Relaxed point defects in OsSbP (P21/c)

Each is one defect in a periodic cell, named by the atoms that it adds and removes. Nearby atoms may have rearranged, and its site needn't be the most stable one. Unless it was free, the lattice is the bulk crystal's, which may come from another functional.

One interstitial Os atom (Os25P24Sb24, charge -4), loosely relaxed in r2SCAN:
73
Lattice="-9.7044 0 5.3704 0.3539 6.3168 -10.7872 0.3539 -6.3168 -10.7872" pbc="T T T"
Os -3.519 -0.069 -17.571
Sb -1.007 -0.811 -17.188
P -0.804 2.064 -15.609
Sb -4.324 0.845 -15.244
Os -8.208 0.092 -14.931
Os -1.761 0.076 -14.844
Sb -2.639 -2.339 -14.409
P -6.008 -0.87 -14.358
P 0.411 -0.873 -14.373
Os -1.34 2.443 -13.445
P -9.061 0.895 -12.807
Sb 0.355 -3.961 -12.576
Sb -5.941 2.347 -12.641
P -2.739 0.841 -12.525
Os -6.991 -0.08 -12.426
Os -0.527 -0.073 -12.263
Os -3.493 -3.212 -12.064
Os -3.512 3.06 -11.824
P -7.698 -2.222 -11.681
P -1.408 4.088 -11.677
P -1.359 -2.236 -11.631
Sb -4.565 -0.792 -11.598
P -4.338 -4.05 -9.96
Sb -7.483 0.779 -9.994
Sb -1.352 -5.505 -9.87
Sb -1.283 0.844 -9.866
P -4.362 2.295 -9.8
Os -8.611 3.253 -9.728
Os -8.513 -3.046 -9.535
Os -2.201 -3.048 -9.494
Os -2.161 3.261 -9.401
Os -5.041 0.131 -9.146
Sb -5.999 -2.298 -9.033
P -2.958 -0.859 -8.885
Sb -6.145 3.943 -8.921
P -3.036 5.415 -8.899
Sb -8.728 2.134 -7.358
P -6.013 -5.406 -7.281
Sb -3.054 -3.945 -7.18
P -5.911 0.879 -7.112
Sb -2.946 2.348 -7.091
Os -0.545 -3.256 -6.822
Os -6.869 -3.233 -6.769
Os -3.794 -0.082 -6.674
Os -0.45 3.074 -6.694
Os -6.618 3.067 -6.449
Sb -7.673 5.48 -6.372
Sb -7.711 -0.812 -6.313
Sb -1.329 -0.811 -6.322
P -4.695 -2.241 -6.232
P -4.582 4.083 -6.15
P -7.749 -4.064 -4.671
P -1.292 2.277 -4.573
P -7.632 2.29 -4.479
Sb -4.665 0.84 -4.395
Os -5.688 -3.05 -4.271
Os -8.484 0.119 -3.966
Os -2.168 0.136 -3.985
Os -5.476 3.277 -3.969
Sb -9.382 -2.33 -3.725
Sb -9.382 3.976 -3.701
P -6.4 -0.902 -3.56
P -0.049 -0.928 -3.566
Sb -3.339 -2.153 -3.521
P -9.342 0.903 -1.87
P -3.007 0.942 -1.843
Sb -6.355 2.355 -1.719
Os -7.214 -0.096 -1.411
Os -0.874 -0.085 -1.415
P -8.033 -2.289 -0.937
Sb -4.727 -0.81 -0.892
Sb -8.025 0.793 0.925
Os -5.521 0.092 1.428

One interstitial Os atom (Os25P24Sb24, charge +3, atomic moments summing to 0.8 μB), loosely relaxed in r2SCAN:
73
Lattice="-9.7044 0 5.3704 0.3539 6.3168 -10.7872 0.3539 -6.3168 -10.7872" pbc="T T T"
Os -3.517 -0.07 -17.549
Sb -0.994 -0.811 -17.188
P -0.774 2.069 -15.589
Sb -4.343 0.822 -15.239
Os -8.135 0.093 -14.841
Os -1.744 0.078 -14.821
Sb -2.648 -2.374 -14.46
P -6.023 -0.883 -14.304
P 0.351 -0.943 -14.291
Os -1.355 2.445 -13.447
P -2.704 0.766 -12.664
P -9.007 0.897 -12.746
Sb 0.37 -3.961 -12.522
Sb -6.056 2.374 -12.544
Os -6.908 -0.071 -12.187
Os -0.541 -0.105 -12.169
Os -3.461 -3.233 -12.107
Os -3.579 3.098 -12.05
Sb -4.436 -0.867 -11.714
P -1.446 4.126 -11.657
P -7.699 -2.252 -11.62
P -1.341 -2.276 -11.59
P -4.312 -4.054 -9.977
P -4.329 2.277 -9.954
Sb -7.644 0.784 -9.853
Sb -1.327 -5.502 -9.831
Sb -1.326 0.81 -9.812
Os -8.54 -3.07 -9.481
Os -2.205 -3.063 -9.469
Os -8.561 3.252 -9.501
Os -2.191 3.253 -9.499
Os -5.124 0.096 -9.403
Sb -6.01 -2.347 -9.063
Sb -6.014 3.977 -9.053
P -3.015 -0.892 -8.896
P -3.022 5.429 -8.907
P -5.988 -5.4 -7.294
P -5.93 0.908 -7.265
Sb -3.036 -3.944 -7.151
Sb -8.884 2.072 -7.065
Sb -2.972 2.365 -7.14
Os -3.861 -0.068 -6.767
Os -6.805 -3.232 -6.732
Os -0.488 -3.232 -6.728
Os -6.7 3.126 -6.674
Os -0.449 3.088 -6.715
Sb -1.335 -0.78 -6.355
Sb -7.678 5.532 -6.37
Sb -7.657 -0.826 -6.336
P -4.705 -2.24 -6.226
P -4.629 4.093 -6.194
P -7.684 -4.06 -4.614
P -1.284 2.283 -4.595
P -7.632 2.286 -4.509
Sb -4.678 0.844 -4.442
Os -5.594 -3.054 -4.099
Os -5.542 3.263 -4.051
Os -8.486 0.102 -4.035
Os -2.135 0.154 -4.031
Sb -9.371 -2.34 -3.701
Sb -9.378 3.983 -3.693
Sb -3.232 -2.1 -3.633
P -6.395 -0.88 -3.518
P -0.036 -0.869 -3.505
P -9.346 0.921 -1.904
P -2.994 0.93 -1.88
Sb -6.353 2.353 -1.727
Os -7.257 -0.072 -1.387
Os -0.894 -0.074 -1.382
Sb -4.738 -0.767 -0.948
P -8.075 -2.24 -0.827
Sb -8.027 0.804 0.952
Os -5.486 0.098 1.385

One interstitial Os atom (Os25P24Sb24, charge -1, atomic moments summing to 0.8 μB), loosely relaxed in r2SCAN:
73
Lattice="-9.7044 0 5.3704 0.3539 6.3168 -10.7872 0.3539 -6.3168 -10.7872" pbc="T T T"
Os -3.511 -0.072 -17.562
Sb -0.997 -0.814 -17.183
P -0.82 2.06 -15.622
Sb -4.331 0.828 -15.235
Os -8.155 0.089 -14.839
Os -1.772 0.069 -14.828
Sb -2.633 -2.362 -14.431
P -6.008 -0.879 -14.288
P 0.361 -0.92 -14.333
Os -1.328 2.453 -13.452
P -9.019 0.895 -12.761
P -2.716 0.83 -12.615
Sb -6.028 2.367 -12.575
Sb 0.371 -3.968 -12.538
Os -6.9 -0.069 -12.218
Os -0.527 -0.083 -12.246
Os -3.46 -3.235 -12.078
Os -3.579 3.08 -11.971
Sb -4.425 -0.854 -11.689
P -1.435 4.1 -11.697
P -7.686 -2.253 -11.622
P -1.336 -2.251 -11.616
P -4.328 -4.062 -9.966
Sb -7.651 0.804 -9.882
Sb -1.299 0.832 -9.872
P -4.374 2.309 -9.898
Sb -1.331 -5.507 -9.848
Os -8.63 3.259 -9.695
Os -8.535 -3.069 -9.501
Os -2.204 -3.054 -9.486
Os -2.19 3.254 -9.478
Os -5.143 0.113 -9.356
Sb -6.017 -2.335 -9.049
P -3.002 -0.867 -8.915
Sb -6.14 3.952 -8.943
P -3.033 5.416 -8.912
P -6.003 -5.411 -7.268
Sb -8.764 2.155 -7.266
Sb -3.056 -3.949 -7.176
P -5.914 0.908 -7.187
Sb -2.95 2.356 -7.135
Os -0.54 -3.245 -6.808
Os -3.838 -0.071 -6.761
Os -6.828 -3.231 -6.729
Os -0.443 3.08 -6.694
Os -6.61 3.084 -6.463
Sb -1.34 -0.795 -6.351
Sb -7.689 -0.806 -6.322
Sb -7.668 5.485 -6.342
P -4.703 -2.239 -6.234
P -4.572 4.084 -6.155
P -7.705 -4.06 -4.622
P -1.288 2.277 -4.584
P -7.629 2.293 -4.483
Sb -4.661 0.848 -4.423
Os -5.618 -3.046 -4.162
Os -8.483 0.116 -3.986
Os -2.151 0.144 -4.021
Os -5.488 3.273 -3.968
Sb -9.379 -2.326 -3.72
Sb -9.385 3.972 -3.693
Sb -3.255 -2.118 -3.588
P -0.036 -0.918 -3.552
P -6.388 -0.878 -3.541
P -9.348 0.911 -1.889
P -2.99 0.928 -1.857
Sb -6.346 2.348 -1.713
Os -7.234 -0.084 -1.409
Os -0.873 -0.085 -1.395
P -8.072 -2.254 -0.905
Sb -4.738 -0.785 -0.909
Sb -8.031 0.788 0.937
Os -5.515 0.091 1.422

One interstitial Sb atom (Os24P24Sb25, charge +1), loosely relaxed in r2SCAN:
73
Lattice="-9.7044 0 5.3704 0.3539 6.3168 -10.7872 0.3539 -6.3168 -10.7872" pbc="T T T"
Os -3.522 -0.037 -17.699
Sb -1.034 -0.748 -17.089
Sb -4.274 0.865 -15.18
P -0.952 2.282 -15.241
Os -8.185 0.084 -14.777
Os -1.744 0.113 -14.704
Sb -2.681 -2.304 -14.462
P 0.323 -0.873 -14.263
P -6.034 -0.906 -14.2
P -9.023 0.948 -12.56
P -2.655 0.924 -12.623
Sb 0.28 -3.927 -12.54
Sb 0.323 2.332 -12.481
Sb -5.973 2.381 -12.45
Os -3.547 -3.201 -12.204
Os -6.914 -0.055 -12.135
Os -0.528 -0.081 -12.126
Os -3.476 3.103 -12.076
Sb -4.376 -0.765 -11.743
P -7.746 -2.221 -11.598
P -1.404 -2.233 -11.636
P -1.387 4.077 -11.576
P -4.422 -4.008 -10.091
P -4.336 2.289 -9.953
Sb -1.392 -5.432 -9.827
Sb -7.692 0.84 -9.786
Sb -1.372 0.853 -9.828
Os -2.396 -3.011 -9.671
Os -8.592 -3.049 -9.465
Os -2.229 3.272 -9.458
Os -5.18 0.126 -9.394
Os -8.521 3.279 -9.357
Sb -6.079 -2.295 -9.105
Sb -6.019 3.995 -9.059
P -3.096 -0.869 -8.95
Sb 0.286 3.969 -9
P -3.024 5.446 -8.936
Sb -0.171 -2.063 -8.764
P -5.634 -5.121 -7.575
P -5.988 0.905 -7.259
Sb -2.85 -3.871 -7.201
Sb -3.02 2.383 -7.122
Os -3.873 -0.065 -6.776
Os -6.785 -3.258 -6.723
Os -6.816 3.054 -6.703
Os -0.498 3.117 -6.678
Os -0.386 -3.222 -6.424
Sb -8.009 5.235 -6.375
Sb -7.723 -0.771 -6.322
Sb -1.353 -0.769 -6.259
P -4.641 -2.239 -6.186
P -4.708 4.107 -6.227
P -6.792 -5.459 -5.612
P -7.677 2.259 -4.573
P -1.362 2.296 -4.571
Sb -4.683 0.854 -4.449
Sb -7.965 -3.662 -4.274
Os -5.581 3.291 -4.093
Os -5.472 -2.954 -4.037
Os -8.557 0.141 -3.983
Os -2.159 0.131 -3.977
Sb -2.987 -2.309 -3.606
P -0.052 -0.871 -3.487
P -6.392 -0.821 -3.499
P -3.06 0.961 -1.917
P -9.374 0.959 -1.849
Sb -6.41 2.389 -1.761
Os -7.262 -0.046 -1.378
Os -0.945 -0.046 -1.362
Sb -4.714 -0.767 -1.009
P -8.023 -2.226 -0.755
Sb -8.071 0.823 0.957
Os -5.533 0.117 1.293

One interstitial Sb atom (Os24P24Sb25, charge +3), loosely relaxed in r2SCAN:
73
Lattice="-9.7044 0 5.3704 0.3539 6.3168 -10.7872 0.3539 -6.3168 -10.7872" pbc="T T T"
Os -3.509 -0.088 -17.55
Sb -0.989 -0.861 -17.112
P -0.938 2.21 -15.294
Sb -4.269 0.786 -15.212
Os -8.194 -0.089 -14.758
Os -1.742 0.043 -14.743
Sb -2.646 -2.39 -14.462
P -6.01 -0.956 -14.298
P 0.36 -0.937 -14.331
Sb 0.373 -4.216 -12.729
P -2.603 0.865 -12.657
P -8.994 0.81 -12.608
Sb -5.934 2.316 -12.48
Sb 0.409 2.337 -12.493
Os -3.497 -3.296 -12.152
Os -6.857 -0.138 -12.166
Os -0.395 -0.187 -12.124
Os -3.413 3.041 -12.088
Sb -4.339 -0.834 -11.773
P -7.68 -2.296 -11.626
P -1.556 -2.257 -11.564
P -1.33 4.001 -11.559
P -4.343 -4.105 -9.981
P -4.282 2.245 -9.989
Sb -1.335 -5.549 -9.811
Sb -7.641 0.77 -9.844
Sb -1.295 0.774 -9.805
Os -2.286 -3.093 -9.555
Os -8.535 -3.105 -9.496
Os -2.193 3.19 -9.451
Os -5.098 0.081 -9.433
Os -8.498 3.193 -9.431
Sb -6.01 -2.36 -9.104
Sb -5.989 3.958 -9.082
P -3.021 -0.94 -8.917
P -3.015 5.388 -8.885
Sb 0.191 -2.289 -8.837
P -5.691 1.132 -7.424
P -5.969 -5.402 -7.284
Sb -2.951 -3.98 -7.142
Sb -2.954 2.355 -7.104
Os -6.885 -3.13 -6.75
Os -3.831 -0.093 -6.782
Os -0.442 3.021 -6.696
Os -6.727 3.077 -6.731
Os -0.441 -3.327 -6.522
Sb -7.339 -0.441 -6.455
Sb -1.314 -0.856 -6.3
Sb -7.677 5.476 -6.329
P -4.652 -2.284 -6.205
P -4.653 4.071 -6.179
P -9.016 -2.152 -5.916
P -7.616 2.23 -4.604
P -1.311 2.218 -4.601
Sb -7.663 -4.131 -4.424
Sb -4.619 0.777 -4.422
Os -5.397 -3.046 -4.058
Os -8.432 0.043 -4.068
Os -5.524 3.21 -4.088
Os -2.087 0.048 -3.989
Sb -9.364 3.846 -3.662
Sb -2.93 -2.383 -3.622
P 0.018 -0.967 -3.479
P -6.297 -0.922 -3.484
P -3.008 0.834 -1.898
P -9.315 0.857 -1.898
Sb -6.364 2.311 -1.76
Os -7.222 -0.127 -1.392
Os -0.876 -0.176 -1.348
Sb -4.679 -0.844 -0.944
P -8.013 -2.32 -0.784
Sb -8.001 0.75 0.937
Os -5.477 0.067 1.385

One interstitial Sb atom (Os24P24Sb25, charge +5), loosely relaxed in r2SCAN:
73
Lattice="-9.7044 0 5.3704 0.3539 6.3168 -10.7872 0.3539 -6.3168 -10.7872" pbc="T T T"
Os -3.54 -0.099 -17.552
Sb -1.008 -0.87 -17.144
P -0.955 2.207 -15.352
Sb -4.304 0.751 -15.202
Os -8.226 -0.184 -14.752
Os -1.776 0.046 -14.8
Sb -2.651 -2.392 -14.443
P 0.273 -0.974 -14.375
P -6.045 -0.992 -14.275
P -2.651 0.879 -12.685
P -9.015 0.795 -12.65
Sb 0.312 -3.993 -12.544
Sb -5.976 2.313 -12.484
Sb 0.33 2.361 -12.507
Os -6.889 -0.152 -12.173
Os -3.453 -3.28 -12.116
Os -0.57 -0.105 -12.137
Os -3.454 3.047 -12.119
Sb -4.329 -0.839 -11.779
P -7.708 -2.301 -11.606
P -1.368 -2.282 -11.606
P -1.363 4.035 -11.574
P -4.324 -4.114 -9.999
P -4.299 2.224 -9.996
Sb -7.66 0.777 -9.874
Sb -1.361 -5.597 -9.803
Sb -1.325 0.75 -9.816
Os -8.561 -3.114 -9.464
Os -2.242 -3.133 -9.471
Os -5.095 0.071 -9.451
Os -8.545 3.19 -9.467
Os -2.212 3.181 -9.463
Sb -6 -2.378 -9.132
Sb -6.01 3.935 -9.082
Sb 0.13 -2.306 -8.941
P -3.033 -0.952 -8.908
P -3.038 5.355 -8.877
P -5.812 1.019 -7.386
P -5.985 -5.432 -7.3
Sb -2.992 -4.019 -7.131
Sb -2.982 2.348 -7.119
Sb -7.737 -0.53 -6.866
Os -3.873 -0.1 -6.78
Os -0.461 -3.298 -6.668
Os -6.782 -3.139 -6.728
Os -6.775 3.049 -6.744
Os -0.454 3.008 -6.692
Sb -7.72 5.449 -6.365
Sb -1.334 -0.848 -6.325
P -4.605 -2.267 -6.241
P -4.692 4.049 -6.204
P -7.294 -1.888 -4.819
Sb -7.746 -4.312 -4.558
P -7.596 2.195 -4.64
P -1.305 2.21 -4.578
Sb -4.547 0.863 -4.464
Os -5.478 -3.022 -4.068
Os -8.361 -0.024 -4.116
Os -5.536 3.207 -4.083
Os -2.089 0.05 -4.002
Sb -9.376 3.756 -3.678
Sb -2.937 -2.38 -3.637
P 0.002 -0.952 -3.475
P -6.104 -0.715 -3.276
P -9.328 0.847 -1.877
P -2.974 0.874 -1.88
Sb -6.35 2.337 -1.724
Os -7.246 -0.106 -1.365
Os -0.89 -0.136 -1.348
Sb -4.623 -0.839 -0.895
P -8.054 -2.3 -0.801
Sb -8.029 0.764 0.99
Os -5.49 0.052 1.37

One interstitial Sb atom (Os24P24Sb25, charge -1), loosely relaxed in r2SCAN:
73
Lattice="-9.7044 0 5.3704 0.3539 6.3168 -10.7872 0.3539 -6.3168 -10.7872" pbc="T T T"
Os -3.577 -0.075 -17.71
Sb -1.062 -0.774 -17.094
Sb -4.197 0.75 -15.276
P -0.951 2.258 -15.198
Os -8.11 0.025 -14.802
Os -1.712 0.095 -14.668
Sb -2.652 -2.342 -14.446
P -5.999 -0.965 -14.256
P 0.334 -0.909 -14.296
P -9.03 0.943 -12.617
P -2.66 0.908 -12.634
Sb 0.317 -3.961 -12.526
Sb -5.994 2.357 -12.52
Sb 0.332 2.369 -12.462
Os -3.556 -3.241 -12.203
Os -6.921 -0.08 -12.191
Os -0.532 -0.085 -12.126
Os -3.484 3.089 -12.075
Sb -4.388 -0.796 -11.808
P -7.748 -2.255 -11.623
P -1.398 -2.257 -11.642
P -1.354 4.086 -11.542
P -4.434 -4.073 -10.058
P -4.349 2.277 -9.999
Sb -1.368 0.842 -9.857
Sb -1.316 -5.422 -9.789
Sb -7.714 0.822 -9.848
Os -2.426 -3.027 -9.693
Os -8.57 -3.071 -9.471
Os -5.227 0.121 -9.518
Os -2.207 3.256 -9.468
Os -8.501 3.258 -9.353
Sb -6.064 -2.339 -9.129
P -3.151 -0.868 -9.055
Sb -6.009 3.978 -9.068
P -2.997 5.451 -8.928
Sb -0.486 -1.953 -8.521
P -5.984 0.969 -7.372
P -5.986 -5.46 -7.338
Sb -2.898 -3.94 -7.228
Sb -3.034 2.343 -7.165
Os -4 -0.106 -7.01
Os -6.829 -3.219 -6.725
Os -6.813 3.059 -6.724
Os -0.521 3.071 -6.668
Sb -7.712 -0.655 -6.504
Os -0.424 -3.267 -6.379
Sb -7.745 5.438 -6.395
P -4.658 -2.249 -6.319
P -4.701 4.083 -6.262
Sb -1.543 -0.731 -6.138
P -6.916 -4.873 -4.983
Sb -4.481 0.81 -4.558
P -7.642 2.238 -4.597
P -1.328 2.249 -4.508
Sb -8.038 -2.705 -4.41
Os -5.491 -3.044 -4.094
Os -5.523 3.227 -4.128
Os -8.517 0.049 -4.015
Os -2.033 0.122 -3.751
Sb -2.969 -2.317 -3.58
Sb -9.397 3.942 -3.629
P -6.26 -0.739 -3.486
P 0.036 -0.895 -3.418
P -9.398 0.903 -1.809
P -3.025 0.917 -1.826
Sb -6.396 2.352 -1.789
Os -7.276 -0.076 -1.406
Os -0.845 -0.07 -1.254
Sb -4.701 -0.795 -0.961
P -8.051 -2.264 -0.775
Sb -8.036 0.804 0.957
Os -5.527 0.084 1.305

One interstitial Sb atom (Os24P24Sb25, charge -3), loosely relaxed in r2SCAN:
73
Lattice="-9.7044 0 5.3704 0.3539 6.3168 -10.7872 0.3539 -6.3168 -10.7872" pbc="T T T"
Os -3.507 -0.046 -17.504
Sb -0.98 -0.774 -17.13
P -1.012 2.307 -15.433
Sb -4.337 0.846 -15.234
Os -8.182 0.089 -14.943
Os -1.786 0.125 -14.791
Sb -2.644 -2.313 -14.417
P -5.989 -0.891 -14.378
P 0.374 -0.886 -14.408
P -9.024 0.922 -12.764
Sb -5.873 2.383 -12.674
Sb 0.349 -3.954 -12.599
P -2.645 0.843 -12.606
Os -6.956 -0.078 -12.455
Os -0.464 -0.126 -12.235
Sb -0.825 3.555 -12.197
Os -3.502 -3.224 -12.098
Os -3.366 3.047 -11.888
P -7.688 -2.206 -11.704
Sb -4.488 -0.755 -11.661
P -1.377 -2.236 -11.635
P -2.245 5.003 -10.921
Sb -7.477 0.786 -10.069
P -4.326 -4.053 -9.96
Sb -1.284 0.818 -9.868
P -4.333 2.286 -9.857
Sb -1.247 -5.385 -9.783
Os -8.609 3.271 -9.81
Os -8.514 -3.057 -9.556
Os -2.202 -3.031 -9.512
Os -2.15 3.273 -9.373
Os -5.032 0.133 -9.204
Sb -5.99 -2.302 -9.069
Sb -6.129 3.945 -8.988
P -2.975 -0.864 -8.912
P -3.061 5.494 -8.786
Sb -8.647 1.91 -7.59
P -6.029 -5.409 -7.304
Sb -3.017 -3.936 -7.151
P -5.897 0.889 -7.177
Sb -2.962 2.37 -7.066
Os -0.507 -3.236 -6.857
Os -6.872 -3.255 -6.817
Os -3.795 -0.085 -6.719
Os -0.446 3.092 -6.725
Os -6.623 3.049 -6.531
Sb -7.661 -0.847 -6.364
Sb -1.327 -0.801 -6.391
Sb -7.662 5.468 -6.401
P -4.687 -2.246 -6.271
P -4.604 4.094 -6.145
P -7.728 -4.057 -4.694
P -7.631 2.28 -4.574
P -1.298 2.276 -4.593
Sb -4.658 0.815 -4.436
Os -5.664 -3.05 -4.316
Os -8.509 0.112 -4.089
Os -2.14 0.097 -4.026
Os -5.476 3.261 -4.016
Sb -9.374 -2.324 -3.757
Sb -3.168 -2.361 -3.669
P -0.008 -0.901 -3.675
Sb -9.334 3.964 -3.699
P -6.397 -0.907 -3.633
P -3.035 0.962 -1.968
P -9.366 0.924 -1.939
Sb -6.376 2.368 -1.769
Os -7.302 -0.08 -1.539
Os -0.915 -0.086 -1.407
P -8.04 -2.277 -1.012
Sb -4.843 -0.771 -0.969
Sb -7.966 0.804 0.862
Os -5.469 0.094 1.489

One interstitial Sb atom (Os24P24Sb25, charge +4, atomic moments summing to 0.8 μB), loosely relaxed in r2SCAN:
73
Lattice="-9.7044 0 5.3704 0.3539 6.3168 -10.7872 0.3539 -6.3168 -10.7872" pbc="T T T"
Os -3.521 -0.09 -17.539
Sb -0.989 -0.851 -17.122
P -0.927 2.211 -15.323
Sb -4.273 0.78 -15.2
Os -8.187 -0.088 -14.763
Os -1.736 0.04 -14.75
Sb -2.633 -2.392 -14.452
P -6.007 -0.957 -14.291
P 0.363 -0.934 -14.338
P -2.604 0.872 -12.666
P -8.992 0.819 -12.635
Sb -5.943 2.322 -12.483
Sb 0.409 2.324 -12.499
Os -6.86 -0.133 -12.171
Os -3.465 -3.288 -12.123
Os -0.409 -0.201 -12.117
Os -3.417 3.041 -12.092
Sb -4.342 -0.818 -11.767
P -7.681 -2.29 -11.628
P -1.335 3.992 -11.56
P -1.623 -2.179 -11.491
P -4.328 -4.103 -9.971
P -4.28 2.244 -9.984
Sb -1.329 -5.553 -9.801
Sb -7.64 0.768 -9.846
Sb -1.29 0.782 -9.793
Os -8.524 -3.104 -9.504
Os -2.256 -3.093 -9.468
Os -8.509 3.189 -9.455
Os -5.095 0.082 -9.425
Os -2.193 3.194 -9.449
Sb -5.999 -2.355 -9.112
Sb -5.987 3.956 -9.077
Sb 0.23 -2.252 -8.882
P -3.017 -0.922 -8.88
P -3.014 5.386 -8.88
Sb -9.284 -4.287 -7.411
P -5.723 1.104 -7.409
P -5.969 -5.412 -7.291
Sb -2.997 -3.983 -7.107
Sb -2.96 2.357 -7.102
Os -6.868 -3.139 -6.773
Os -3.841 -0.087 -6.764
Os -0.443 3.031 -6.693
Os -6.734 3.069 -6.733
Os -0.455 -3.313 -6.614
Sb -7.36 -0.473 -6.4
Sb -1.313 -0.84 -6.312
Sb -7.671 5.462 -6.328
P -4.667 -2.265 -6.192
P -4.657 4.065 -6.176
P -9.067 -2.255 -6.04
P -7.608 2.244 -4.588
P -1.309 2.219 -4.605
Sb -7.65 -4.146 -4.464
Sb -4.614 0.782 -4.408
Os -5.412 -3.042 -4.054
Os -5.516 3.211 -4.073
Os -2.079 0.045 -3.99
Os -8.432 0.083 -4.038
Sb -9.362 3.85 -3.663
Sb -2.932 -2.387 -3.629
P 0.015 -0.976 -3.491
P -6.299 -0.913 -3.478
P -2.998 0.831 -1.89
P -9.316 0.874 -1.891
Sb -6.354 2.315 -1.747
Os -7.219 -0.123 -1.392
Os -0.875 -0.191 -1.342
Sb -4.678 -0.844 -0.947
P -8.022 -2.31 -0.791
Sb -7.993 0.745 0.928
Os -5.469 0.065 1.383

One interstitial P atom (Os24P25Sb24, charge +1), loosely relaxed in r2SCAN:
73
Lattice="-9.7044 0 5.3704 0.3539 6.3168 -10.7872 0.3539 -6.3168 -10.7872" pbc="T T T"
Os -3.475 -0.093 -17.463
Sb -0.97 -0.819 -17.14
P -0.829 2.162 -15.433
Sb -4.321 0.789 -15.203
Os -8.099 0.079 -14.8
Os -1.741 0.088 -14.81
Sb -2.659 -2.349 -14.45
P -5.995 -0.934 -14.299
P 0.353 -0.928 -14.303
P -8.987 0.906 -12.691
P -2.62 0.936 -12.709
Sb -6.007 2.369 -12.584
Sb 0.392 -3.937 -12.51
Os -6.877 -0.076 -12.198
Os -0.543 -0.074 -12.194
Os -3.491 -3.222 -12.08
Os -3.409 3.22 -12.147
Sb -4.345 -0.754 -11.795
P -7.695 -2.27 -11.624
P -1.349 -2.229 -11.581
P -1.148 3.908 -11.429
P -4.3 2.275 -9.986
P -4.299 -4.048 -9.89
Sb -7.658 0.791 -9.866
Sb -1.332 0.791 -9.833
Sb -1.275 -5.508 -9.729
Os -8.518 -3.109 -9.505
Os -2.183 -3.065 -9.482
Os -5.158 0.11 -9.522
Os -8.516 3.249 -9.52
Os -2.187 3.234 -9.464
Sb -6.018 -2.335 -9.076
P -3.032 -0.894 -8.979
Sb -5.989 3.976 -8.999
P -2.949 5.417 -8.83
P -6.044 0.909 -7.346
P -5.977 -5.412 -7.208
Sb -9.265 2.291 -7.205
Sb -3.001 -3.969 -7.144
Sb -3.027 2.317 -7.139
Os -3.999 -0.108 -7.001
Os -6.828 -3.247 -6.729
Os -0.492 -3.24 -6.722
Os -6.813 3.079 -6.712
Os -0.493 3.051 -6.701
Sb -7.706 -0.805 -6.418
P -4.735 -2.226 -6.33
Sb -1.504 -0.786 -6.304
Sb -7.648 5.515 -6.339
P -4.668 4.059 -6.185
P -7.661 -4.052 -4.593
P -7.645 2.231 -4.62
Sb -4.557 0.754 -4.547
P -1.267 2.236 -4.55
Os -5.537 -3.057 -4.118
Os -8.527 0.089 -4.147
Os -5.508 3.217 -4.098
Sb -2.999 -2.525 -3.918
Sb -9.374 -2.334 -3.698
Os -2.049 0.044 -3.749
P -6.363 -0.859 -3.637
Sb -9.304 3.95 -3.616
P 0.108 -0.88 -3.531
P -9.46 0.869 -1.92
P -2.845 1.211 -1.862
P -2.94 -0.942 -1.84
Sb -6.382 2.319 -1.803
Os -7.389 -0.101 -1.642
Os -0.852 -0.099 -1.267
P -8.111 -2.238 -0.923
Sb -5.173 -0.852 -0.701
Sb -7.86 0.776 0.844
Os -5.364 0.117 1.618

One interstitial P atom (Os24P25Sb24, charge +3), loosely relaxed in r2SCAN:
73
Lattice="-9.7044 0 5.3704 0.3539 6.3168 -10.7872 0.3539 -6.3168 -10.7872" pbc="T T T"
Os -3.512 -0.08 -17.559
Sb -0.976 -0.794 -17.141
P -0.853 2.182 -15.415
Sb -4.356 0.802 -15.26
Os -8.132 0.087 -14.828
Os -1.773 0.105 -14.804
Sb -2.679 -2.321 -14.469
P -6.017 -0.907 -14.307
P 0.336 -0.9 -14.3
P -8.964 0.907 -12.695
P -2.607 0.924 -12.664
Sb -5.895 2.37 -12.636
Sb 0.363 -3.911 -12.517
Os -6.846 -0.068 -12.199
Os -0.527 -0.076 -12.163
Os -3.466 -3.222 -12.108
Os -3.311 3.152 -11.972
Sb -4.329 -0.75 -11.759
P -7.684 -2.242 -11.603
P -1.351 -2.221 -11.569
P -1.091 3.908 -11.397
P -4.316 -4.031 -9.951
Sb -7.64 0.789 -9.867
P -4.27 2.267 -9.936
Sb -1.305 -5.506 -9.781
Sb -1.313 0.799 -9.805
Os -8.565 -3.082 -9.505
Os -2.204 -3.064 -9.479
Os -8.529 3.227 -9.497
Os -5.116 0.101 -9.425
Os -2.161 3.249 -9.418
Sb -6.021 -2.33 -9.083
Sb -6.006 3.952 -9.017
P -3.02 -0.897 -8.911
P -2.995 5.425 -8.866
P -6 -5.399 -7.289
P -5.982 0.902 -7.298
Sb -9.248 2.282 -7.175
Sb -2.999 -3.962 -7.15
Sb -2.992 2.349 -7.107
Os -6.853 -3.241 -6.792
Os -3.872 -0.088 -6.786
Os -0.455 -3.25 -6.716
Os -6.782 3.075 -6.71
Os -0.456 3.078 -6.7
Sb -7.698 -0.803 -6.39
Sb -1.351 -0.815 -6.365
Sb -7.648 5.515 -6.353
P -4.733 -2.249 -6.302
P -4.672 4.069 -6.201
P -7.724 -4.059 -4.64
P -7.653 2.256 -4.593
P -1.314 2.275 -4.604
Sb -4.709 0.8 -4.479
Os -5.667 -3.064 -4.282
Os -8.493 0.094 -4.055
Os -5.542 3.244 -4.077
Sb -3.12 -2.615 -3.885
Os -2.164 0.055 -3.948
Sb -9.373 -2.344 -3.695
P -6.4 -0.919 -3.598
Sb -9.299 3.972 -3.616
P 0.032 -0.925 -3.534
P -2.878 -1.014 -1.947
P -9.374 0.911 -1.914
P -2.844 1.198 -1.948
Sb -6.365 2.356 -1.76
Os -7.277 -0.08 -1.446
Os -0.875 -0.093 -1.366
P -8.043 -2.294 -0.882
Sb -5.038 -1.026 -0.766
Sb -8.021 0.816 0.922
Os -5.476 0.106 1.432
